Relaxed structures from a DFT study of acac adsorbed on Si-terminated CoSi2(111)

They can include metastable forms and reference structures, such as a clean host or a free molecule. Learned potentials proposed many of the starting structures, and made any amorphous part.

A slab (C5Co36H7O2Si72), relaxed in rev-vdW-DF2 with the first 54 atoms held:
122
Lattice="11.3475 0 0 -5.6737 9.8272 0 0 0 30" pbc="T T F"
Si 0 2.184 6
Si 3.783 2.184 6
Si 7.565 2.184 6
Si -1.891 5.46 6
Si 1.891 5.46 6
Si 5.674 5.46 6
Si -3.782 8.735 6
Si 0 8.735 6
Si 3.783 8.735 6
Co 1.891 1.092 6.772
Co 5.674 1.092 6.772
Co 9.456 1.092 6.772
Co 0 4.368 6.772
Co 3.783 4.368 6.772
Co 7.565 4.368 6.772
Co -1.891 7.643 6.772
Co 1.891 7.643 6.772
Co 5.674 7.643 6.772
Si 0 0 7.544
Si 3.783 0 7.544
Si 7.565 0 7.544
Si -1.891 3.276 7.544
Si 1.891 3.276 7.544
Si 5.674 3.276 7.544
Si -3.783 6.552 7.544
Si 0 6.552 7.544
Si 3.783 6.552 7.544
Si 1.891 1.092 9.088
Si 5.674 1.092 9.088
Si 9.456 1.092 9.088
Si 0 4.368 9.088
Si 3.783 4.368 9.088
Si 7.565 4.368 9.088
Si -1.891 7.643 9.088
Si 1.891 7.643 9.088
Si 5.674 7.643 9.088
Co 0 0 9.861
Co 3.783 0 9.861
Co 7.565 0 9.861
Co -1.891 3.276 9.861
Co 1.891 3.276 9.861
Co 5.674 3.276 9.861
Co -3.783 6.552 9.861
Co 0 6.552 9.861
Co 3.783 6.552 9.861
Si 0 2.184 10.633
Si 3.783 2.184 10.633
Si 7.565 2.184 10.633
Si -1.891 5.46 10.633
Si 1.891 5.46 10.633
Si 5.674 5.46 10.633
Si -3.782 8.735 10.633
Si 0 8.735 10.633
Si 3.783 8.735 10.633
Si -1.861 3.255 12.194
Si 1.921 3.256 12.191
Si 5.702 3.256 12.195
Si -3.753 6.534 12.192
Si 0.021 6.532 12.178
Si 3.818 6.533 12.179
Si -5.636 9.806 12.19
Si -1.867 9.806 12.189
Si 1.922 9.811 12.19
Co 0.03 2.161 12.937
Co 3.806 2.162 12.937
Co -1.87 5.44 12.947
Co 1.917 5.441 12.948
Co 5.704 5.441 12.947
Co -3.755 8.716 12.939
Co 0.019 8.724 12.94
Co 3.819 8.724 12.942
Co 7.591 2.163 12.951
Si 1.913 7.63 13.622
Si 1.913 1.074 13.714
Si 5.691 1.08 13.71
Si 9.481 1.081 13.711
Si 0.021 4.355 13.687
Si 3.804 4.356 13.689
Si 7.585 4.351 13.714
Si -1.867 7.625 13.709
Si 5.694 7.625 13.711
Si 0.025 2.164 15.249
Si 3.801 2.164 15.249
Si -3.761 8.716 15.249
Si 7.587 2.171 15.271
Si -1.887 5.442 15.268
Si 1.911 5.449 15.288
Si 5.707 5.442 15.27
Si -0.004 8.733 15.26
Si 3.83 8.733 15.262
Co 1.911 7.657 15.858
Co 1.911 1.076 16.022
Co 5.684 1.085 16.02
Co 9.486 1.086 16.023
Co 7.582 4.348 16.027
Co 0.011 4.351 15.974
Co 3.805 4.352 15.975
Co -1.868 7.624 16.015
Co 5.691 7.624 16.016
Si 1.907 9.823 16.64
Si -1.867 3.272 16.685
Si 1.904 3.271 16.661
Si 5.673 3.27 16.685
Si -3.768 6.549 16.699
Si 0.02 6.523 16.703
Si 3.788 6.528 16.703
Si -5.649 9.813 16.684
Si -1.887 9.813 16.684
O 0.548 6.583 18.371
O 3.302 6.581 18.384
H -1.213 8.386 19.172
H 5.048 8.391 19.191
C 0.662 7.417 19.369
C 3.174 7.418 19.377
C 1.916 7.801 19.863
C -0.606 7.916 19.969
C 4.437 7.921 19.985
H -1.2 7.064 20.338
H 5.029 7.071 20.36
H 1.913 8.473 20.72
H -0.436 8.631 20.781
H 4.26 8.638 20.795

A slab (C5Co36H7O2Si72), relaxed in rev-vdW-DF2 with the first 54 atoms held:
122
Lattice="11.3475 0 0 -5.6737 9.8272 0 0 0 30" pbc="T T F"
Si 0 2.184 6
Si 3.783 2.184 6
Si 7.565 2.184 6
Si -1.891 5.46 6
Si 1.891 5.46 6
Si 5.674 5.46 6
Si -3.782 8.735 6
Si 0 8.735 6
Si 3.783 8.735 6
Co 1.891 1.092 6.772
Co 5.674 1.092 6.772
Co 9.456 1.092 6.772
Co 0 4.368 6.772
Co 3.783 4.368 6.772
Co 7.565 4.368 6.772
Co -1.891 7.643 6.772
Co 1.891 7.643 6.772
Co 5.674 7.643 6.772
Si 0 0 7.544
Si 3.783 0 7.544
Si 7.565 0 7.544
Si -1.891 3.276 7.544
Si 1.891 3.276 7.544
Si 5.674 3.276 7.544
Si -3.783 6.552 7.544
Si 0 6.552 7.544
Si 3.783 6.552 7.544
Si 1.891 1.092 9.088
Si 5.674 1.092 9.088
Si 9.456 1.092 9.088
Si 0 4.368 9.088
Si 3.783 4.368 9.088
Si 7.565 4.368 9.088
Si -1.891 7.643 9.088
Si 1.891 7.643 9.088
Si 5.674 7.643 9.088
Co 0 0 9.861
Co 3.783 0 9.861
Co 7.565 0 9.861
Co -1.891 3.276 9.861
Co 1.891 3.276 9.861
Co 5.674 3.276 9.861
Co -3.783 6.552 9.861
Co 0 6.552 9.861
Co 3.783 6.552 9.861
Si 0 2.184 10.633
Si 3.783 2.184 10.633
Si 7.565 2.184 10.633
Si -1.891 5.46 10.633
Si 1.891 5.46 10.633
Si 5.674 5.46 10.633
Si -3.782 8.735 10.633
Si 0 8.735 10.633
Si 3.783 8.735 10.633
Si -1.856 3.256 12.188
Si 1.921 3.271 12.195
Si 5.702 3.254 12.188
Si -3.749 6.539 12.188
Si 0.037 6.539 12.195
Si 3.809 6.536 12.184
Si -5.654 9.804 12.195
Si -1.854 9.806 12.196
Si 1.921 9.801 12.195
Co 0.03 2.167 12.939
Co 3.806 2.17 12.935
Co 7.596 2.163 12.927
Co -1.857 5.444 12.927
Co 5.703 5.443 12.921
Co -3.758 8.723 12.935
Co 1.922 5.462 12.954
Co 0.039 8.713 12.961
Co 3.796 8.707 12.954
Si 1.915 1.079 13.718
Si 5.696 1.081 13.708
Si 9.48 1.069 13.711
Si 0.032 4.359 13.712
Si 3.807 4.364 13.714
Si 7.596 4.35 13.684
Si -1.871 7.63 13.709
Si 5.69 7.624 13.713
Si 1.913 7.631 13.79
Si 3.796 2.197 15.249
Si 7.588 2.182 15.23
Si -1.877 5.442 15.23
Si 5.735 5.425 15.199
Si -3.786 8.718 15.249
Si 0.022 2.172 15.254
Si 1.933 5.467 15.273
Si 0.04 8.712 15.277
Si 3.798 8.696 15.273
Co 1.913 1.08 16.03
Co 5.671 1.088 16.009
Co 9.485 1.077 16.012
Co 7.601 4.348 15.992
Co 0.027 4.351 16.013
Co 3.81 4.404 16.029
Co -1.888 7.649 16.011
Co 5.658 7.603 16.029
Co 1.888 7.645 16.145
Si 7.567 0.091 16.643
Si -0.078 6.505 16.647
Si 3.783 0 16.694
Si -1.872 3.265 16.704
Si 1.926 3.271 16.676
Si 5.696 3.271 16.668
Si -3.767 6.535 16.667
Si -5.651 9.801 16.676
Si 4.253 6.28 17.185
O 2.825 7.105 17.973
O 5.004 5.857 18.752
H 0.459 7.485 19.136
H 1.334 9.008 19.123
C 2.575 7.284 19.259
C 1.324 8.005 19.588
C 4.624 6.124 19.96
C 3.443 6.819 20.243
H 1.186 8.095 20.671
H 5.681 4.548 20.92
H 6.536 6.092 20.883
C 5.545 5.635 21.027
H 3.18 7.003 21.282
H 5.174 5.866 22.032

A slab (C5Co36H7O2Si72), relaxed in rev-vdW-DF2 with the first 54 atoms held:
122
Lattice="11.3475 0 0 -5.6737 9.8272 0 0 0 30" pbc="T T F"
Si 0 2.184 6
Si 3.783 2.184 6
Si 7.565 2.184 6
Si -1.891 5.46 6
Si 1.891 5.46 6
Si 5.674 5.46 6
Si -3.782 8.735 6
Si 0 8.735 6
Si 3.783 8.735 6
Co 1.891 1.092 6.772
Co 5.674 1.092 6.772
Co 9.456 1.092 6.772
Co 0 4.368 6.772
Co 3.783 4.368 6.772
Co 7.565 4.368 6.772
Co -1.891 7.643 6.772
Co 1.891 7.643 6.772
Co 5.674 7.643 6.772
Si 0 0 7.544
Si 3.783 0 7.544
Si 7.565 0 7.544
Si -1.891 3.276 7.544
Si 1.891 3.276 7.544
Si 5.674 3.276 7.544
Si -3.783 6.552 7.544
Si 0 6.552 7.544
Si 3.783 6.552 7.544
Si 1.891 1.092 9.088
Si 5.674 1.092 9.088
Si 9.456 1.092 9.088
Si 0 4.368 9.088
Si 3.783 4.368 9.088
Si 7.565 4.368 9.088
Si -1.891 7.643 9.088
Si 1.891 7.643 9.088
Si 5.674 7.643 9.088
Co 0 0 9.861
Co 3.783 0 9.861
Co 7.565 0 9.861
Co -1.891 3.276 9.861
Co 1.891 3.276 9.861
Co 5.674 3.276 9.861
Co -3.783 6.552 9.861
Co 0 6.552 9.861
Co 3.783 6.552 9.861
Si 0 2.184 10.633
Si 3.783 2.184 10.633
Si 7.565 2.184 10.633
Si -1.891 5.46 10.633
Si 1.891 5.46 10.633
Si 5.674 5.46 10.633
Si -3.782 8.735 10.633
Si 0 8.735 10.633
Si 3.783 8.735 10.633
Si -1.859 3.254 12.194
Si 1.907 3.253 12.191
Si 5.709 3.256 12.192
Si -3.755 6.53 12.191
Si 0.031 6.534 12.189
Si 3.81 6.542 12.193
Si -5.644 9.811 12.186
Si -1.86 9.815 12.187
Si 1.925 9.814 12.184
Co 3.804 2.175 12.925
Co -1.863 5.441 12.937
Co 1.917 5.439 12.934
Co 5.697 5.441 12.939
Co -3.75 8.718 12.928
Co 0.029 8.721 12.937
Co 0.016 2.16 12.96
Co 7.602 2.17 12.957
Co 3.814 8.73 12.957
Si 1.91 1.075 13.704
Si 5.696 1.08 13.685
Si 9.47 1.079 13.745
Si 0.021 4.353 13.715
Si 3.801 4.356 13.709
Si 7.588 4.357 13.711
Si -1.865 7.626 13.698
Si 1.915 7.635 13.69
Si 5.7 7.635 13.7
Si 3.784 2.181 15.231
Si -1.873 5.448 15.249
Si 1.905 5.447 15.245
Si -3.717 8.7 15.223
Si 0.02 2.16 15.271
Si 7.577 2.163 15.278
Si 5.689 5.454 15.25
Si 0.003 8.719 15.258
Si 3.811 8.723 15.271
Co 1.909 1.071 16.012
Co 5.662 1.088 15.967
Co 0.023 4.348 16.027
Co 3.795 4.365 16.017
Co 7.567 4.358 16.019
Co -1.866 7.615 16.013
Co 1.908 7.634 15.979
Co 5.705 7.64 16.002
Co 9.449 1.077 16.06
Si -1.892 3.334 16.654
Si 1.92 3.266 16.672
Si 5.662 3.265 16.672
Si -3.772 6.544 16.692
Si 0.024 6.543 16.693
Si 3.793 6.55 16.668
Si -5.565 9.766 16.681
Si -1.882 9.814 16.683
Si 1.828 9.793 16.704
O 10.323 0.384 17.994
O 7.622 0.108 18.426
H 0.875 2.012 19.06
C 10.343 1.009 19.159
C 7.855 0.911 19.429
H 5.973 1.873 19.494
C 0.322 1.34 19.741
H 0.933 0.425 19.824
C 9.142 1.315 19.801
C 6.643 1.332 20.189
H 6.086 0.446 20.528
H 0.225 1.809 20.726
H 9.221 1.901 20.717
H 6.883 1.974 21.044

A slab (C5Co36H7O2Si72), relaxed in rev-vdW-DF2 with the first 54 atoms held:
122
Lattice="11.3475 0 0 -5.6737 9.8272 0 0 0 30" pbc="T T F"
Si 0 2.184 6
Si 3.783 2.184 6
Si 7.565 2.184 6
Si -1.891 5.46 6
Si 1.891 5.46 6
Si 5.674 5.46 6
Si -3.782 8.735 6
Si 0 8.735 6
Si 3.783 8.735 6
Co 1.891 1.092 6.772
Co 5.674 1.092 6.772
Co 9.456 1.092 6.772
Co 0 4.368 6.772
Co 3.783 4.368 6.772
Co 7.565 4.368 6.772
Co -1.891 7.643 6.772
Co 1.891 7.643 6.772
Co 5.674 7.643 6.772
Si 0 0 7.544
Si 3.783 0 7.544
Si 7.565 0 7.544
Si -1.891 3.276 7.544
Si 1.891 3.276 7.544
Si 5.674 3.276 7.544
Si -3.783 6.552 7.544
Si 0 6.552 7.544
Si 3.783 6.552 7.544
Si 1.891 1.092 9.088
Si 5.674 1.092 9.088
Si 9.456 1.092 9.088
Si 0 4.368 9.088
Si 3.783 4.368 9.088
Si 7.565 4.368 9.088
Si -1.891 7.643 9.088
Si 1.891 7.643 9.088
Si 5.674 7.643 9.088
Co 0 0 9.861
Co 3.783 0 9.861
Co 7.565 0 9.861
Co -1.891 3.276 9.861
Co 1.891 3.276 9.861
Co 5.674 3.276 9.861
Co -3.783 6.552 9.861
Co 0 6.552 9.861
Co 3.783 6.552 9.861
Si 0 2.184 10.633
Si 3.783 2.184 10.633
Si 7.565 2.184 10.633
Si -1.891 5.46 10.633
Si 1.891 5.46 10.633
Si 5.674 5.46 10.633
Si -3.782 8.735 10.633
Si 0 8.735 10.633
Si 3.783 8.735 10.633
Si -1.861 3.26 12.196
Si 1.919 3.261 12.185
Si 5.705 3.26 12.188
Si -3.742 6.531 12.192
Si 0.017 6.53 12.196
Si 3.809 6.523 12.186
Si -5.641 9.81 12.188
Si -1.861 9.823 12.188
Si 1.917 9.813 12.19
Co 0.026 2.168 12.947
Co 3.812 2.177 12.942
Co 7.59 2.171 12.941
Co 5.718 5.44 12.933
Co -3.744 8.721 12.926
Co 0.016 8.726 12.935
Co 3.807 8.718 12.941
Co -1.869 5.435 12.963
Co 1.899 5.44 12.953
Si 1.919 1.084 13.69
Si 5.691 1.087 13.705
Si 9.476 1.083 13.702
Si 0.025 4.348 13.732
Si 7.581 4.346 13.741
Si 3.803 4.374 13.692
Si -1.869 7.624 13.711
Si 1.908 7.628 13.67
Si 5.698 7.628 13.667
Si 3.797 2.208 15.248
Si 7.603 2.157 15.246
Si 5.73 5.46 15.245
Si -3.739 8.726 15.231
Si 0 8.743 15.245
Si 0.02 2.163 15.266
Si -1.88 5.407 15.286
Si 1.928 5.441 15.299
Si 3.805 8.736 15.266
Co 5.721 7.648 15.944
Co 1.882 7.653 15.939
Co 1.919 1.08 15.98
Co 5.676 1.109 16.015
Co 9.481 1.083 16.01
Co 0.045 4.327 16.047
Co 3.837 4.445 15.955
Co -1.87 7.606 16.016
Co 7.536 4.323 16.079
Si -1.881 9.795 16.637
Si -1.879 3.273 16.707
Si -3.776 6.548 16.681
Si 0.021 6.54 16.666
Si 3.813 6.65 16.704
Si -5.642 9.812 16.666
Si 1.885 9.823 16.656
Si 1.946 3.237 16.787
Si 5.668 3.211 16.829
O 4.432 3.964 17.847
C 3.141 3.58 18.437
O 3.789 6.612 18.389
H 3.716 1.511 18.8
C 2.53 4.719 19.169
C 2.806 6.041 19.155
C 3.317 2.377 19.345
H 1.626 7.808 19.382
H 2.348 2.089 19.779
H 1.719 4.411 19.834
C 2.104 7.042 20.016
H 4.013 2.632 20.163
H 1.341 6.572 20.649
H 2.834 7.564 20.654

A slab (C5Co36H7O2Si72), relaxed in rev-vdW-DF2 with the first 54 atoms held:
122
Lattice="11.3475 0 0 -5.6737 9.8272 0 0 0 30" pbc="T T F"
Si 0 2.184 6
Si 3.783 2.184 6
Si 7.565 2.184 6
Si -1.891 5.46 6
Si 1.891 5.46 6
Si 5.674 5.46 6
Si -3.782 8.735 6
Si 0 8.735 6
Si 3.783 8.735 6
Co 1.891 1.092 6.772
Co 5.674 1.092 6.772
Co 9.456 1.092 6.772
Co 0 4.368 6.772
Co 3.783 4.368 6.772
Co 7.565 4.368 6.772
Co -1.891 7.643 6.772
Co 1.891 7.643 6.772
Co 5.674 7.643 6.772
Si 0 0 7.544
Si 3.783 0 7.544
Si 7.565 0 7.544
Si -1.891 3.276 7.544
Si 1.891 3.276 7.544
Si 5.674 3.276 7.544
Si -3.783 6.552 7.544
Si 0 6.552 7.544
Si 3.783 6.552 7.544
Si 1.891 1.092 9.088
Si 5.674 1.092 9.088
Si 9.456 1.092 9.088
Si 0 4.368 9.088
Si 3.783 4.368 9.088
Si 7.565 4.368 9.088
Si -1.891 7.643 9.088
Si 1.891 7.643 9.088
Si 5.674 7.643 9.088
Co 0 0 9.861
Co 3.783 0 9.861
Co 7.565 0 9.861
Co -1.891 3.276 9.861
Co 1.891 3.276 9.861
Co 5.674 3.276 9.861
Co -3.783 6.552 9.861
Co 0 6.552 9.861
Co 3.783 6.552 9.861
Si 0 2.184 10.633
Si 3.783 2.184 10.633
Si 7.565 2.184 10.633
Si -1.891 5.46 10.633
Si 1.891 5.46 10.633
Si 5.674 5.46 10.633
Si -3.782 8.735 10.633
Si 0 8.735 10.633
Si 3.783 8.735 10.633
Si -1.86 3.255 12.194
Si 1.922 3.257 12.191
Si 5.703 3.256 12.195
Si -3.753 6.535 12.192
Si 0.022 6.532 12.178
Si 3.818 6.533 12.179
Si -5.636 9.806 12.19
Si -1.867 9.807 12.189
Si 1.923 9.812 12.19
Co 0.03 2.162 12.937
Co 3.807 2.163 12.937
Co -1.87 5.441 12.946
Co 1.917 5.442 12.949
Co 5.704 5.442 12.947
Co -3.754 8.717 12.939
Co 0.02 8.724 12.94
Co 3.819 8.725 12.942
Co 7.592 2.164 12.951
Si 1.913 7.631 13.622
Si 1.913 1.074 13.714
Si 5.692 1.08 13.71
Si 9.481 1.081 13.711
Si 0.021 4.356 13.688
Si 3.805 4.356 13.688
Si 7.586 4.352 13.714
Si -1.866 7.626 13.71
Si 5.695 7.626 13.71
Si 0.026 2.165 15.249
Si 3.802 2.165 15.249
Si -3.759 8.717 15.249
Si 7.587 2.172 15.271
Si -1.887 5.442 15.268
Si 1.912 5.449 15.288
Si 5.708 5.443 15.27
Si -0.003 8.733 15.26
Si 3.832 8.734 15.262
Co 1.913 7.658 15.858
Co 1.912 1.077 16.022
Co 5.685 1.085 16.02
Co 9.486 1.088 16.023
Co 7.582 4.348 16.027
Co 0.011 4.352 15.974
Co 3.806 4.352 15.975
Co -1.866 7.624 16.016
Co 5.692 7.625 16.015
Si 1.908 9.824 16.64
Si -1.866 3.273 16.686
Si 1.904 3.272 16.661
Si 5.674 3.27 16.685
Si -3.766 6.549 16.699
Si 0.021 6.524 16.704
Si 3.789 6.529 16.702
Si -5.648 9.814 16.684
Si -1.886 9.814 16.684
O 0.561 6.586 18.369
O 3.314 6.579 18.385
H -1.189 8.407 19.168
H 5.059 8.388 19.195
C 0.675 7.418 19.369
C 3.186 7.415 19.38
C 1.929 7.799 19.864
C -0.594 7.922 19.965
C 4.449 7.916 19.989
H -1.198 7.072 20.319
H 5.042 7.064 20.36
H 1.926 8.47 20.723
H -0.423 8.627 20.786
H 4.273 8.63 20.801
